Relaxed crystal structures

Ni3GeV4O16 (P2/m), relaxed in r2SCAN+U:
{"group": "P2/m", "cell": {"a": 8.197, "b": 5.518, "c": 5.982, "beta": 90.6}, "sites": [["Ni", "1a", 0, 0, 0], ["Ge", "1e", 0.5, 0.5, 0], ["Ni", "1c", 0, 0, 0.5], ["Ni", "1h", 0.5, 0.5, 0.5], ["V", "2m", 0.3547, 0, 0.2387], ["V", "2n", 0.8576, 0.5, 0.2623], ["O", "2m", 0.224, 0, 0.023], ["O", "2n", 0.7296, 0.5, 0.0393], ["O", "2m", 0.2486, 0, 0.4678], ["O", "2n", 0.7453, 0.5, 0.4834], ["O", "4o", 0.4791, 0.2671, 0.2296], ["O", "4o", 0.9811, 0.7688, 0.2625]]}

CuVO4 (C2/c), relaxed in r2SCANh:
{"group": "C2/c", "cell": {"a": 5.65, "b": 7.978, "c": 6.719, "beta": 101.56}, "sites": [["Cu", "4a", 0, 0, 0], ["V", "4e", 0, 0.3442, 0.25], ["O", "8f", 0.0054, 0.223, 0.0475], ["O", "8f", 0.2534, 0.4719, 0.2848]]}

Ni3GeV4O16 (P-1), relaxed in r2SCAN+U:
{"group": "P-1", "cell": {"a": 4.94, "b": 7.844, "c": 7.699, "alpha": 101.09, "beta": 76.84, "gamma": 75.42}, "sites": [["Ni", "1a", 0, 0, 0], ["Ge", "1g", 0, 0.5, 0.5], ["Ni", "2i", -0.002, 0.25, 0.7508], ["V", "2i", 0.3564, 0.2927, 0.0584], ["V", "2i", 0.3548, 0.7992, 0.5609], ["O", "2i", 0.2243, 0.1227, 0.1014], ["O", "2i", 0.2281, 0.6267, 0.6012], ["O", "2i", 0.2473, 0.3543, 0.8897], ["O", "2i", 0.2464, 0.8586, 0.3912], ["O", "2i", 0.7487, 0.2205, 0.9912], ["O", "2i", 0.747, 0.7222, 0.4914], ["O", "2i", 0.2127, 0.4868, 0.2576], ["O", "2i", 0.2121, 0.9914, 0.7605]]}

Bi2O5 (C2/c), no spin, relaxed in r2SCAN+U:
{"group": "C2/c", "cell": {"a": 13.461, "b": 5.034, "c": 5.75, "beta": 104.55}, "sites": [["Bi", "8f", 0.1373, 0.2578, 0.2732], ["O", "4e", 0, 0.0664, 0.25], ["O", "8f", 0.4029, -0.0936, 0.5662], ["O", "8f", 0.2965, 0.4192, 0.3785]]}

Ni3GeV4O16 (C2/m), relaxed in r2SCAN+U:
{"group": "I2/m", "cell": {"a": 8.196, "b": 5.513, "c": 12.003, "beta": 88.7}, "sites": [["Ni", "2a", 0, 0, 0], ["Ge", "2c", 0.5, 0.5, 0], ["Ni", "4i", -0.0021, 0, 0.2495], ["V", "4i", 0.3532, 0, 0.1186], ["V", "4i", 0.3582, 0, 0.6177], ["O", "4i", 0.2247, 0, 0.0116], ["O", "4i", 0.2277, 0, 0.5119], ["O", "4i", 0.2446, 0, 0.2334], ["O", "4i", 0.2494, 0, 0.7327], ["O", "8j", 0.4791, 0.2666, 0.115], ["O", "8j", 0.4817, 0.2689, 0.6151]]}

CuVO4 (P-1), relaxed in r2SCAN+U:
{"group": "P-1", "cell": {"a": 4.59, "b": 5.703, "c": 4.798, "alpha": 95.2, "beta": 95.39, "gamma": 79.36}, "sites": [["Cu", "2i", 0.4891, 0.6451, 0.2479], ["V", "2i", 0.0536, 0.155, 0.2551], ["O", "2i", 0.2564, 0.35, 0.4399], ["O", "2i", 0.2217, 0.877, 0.4216], ["O", "2i", 0.7383, 0.3897, 0.0855], ["O", "2i", 0.78, 0.9107, 0.0401]]}
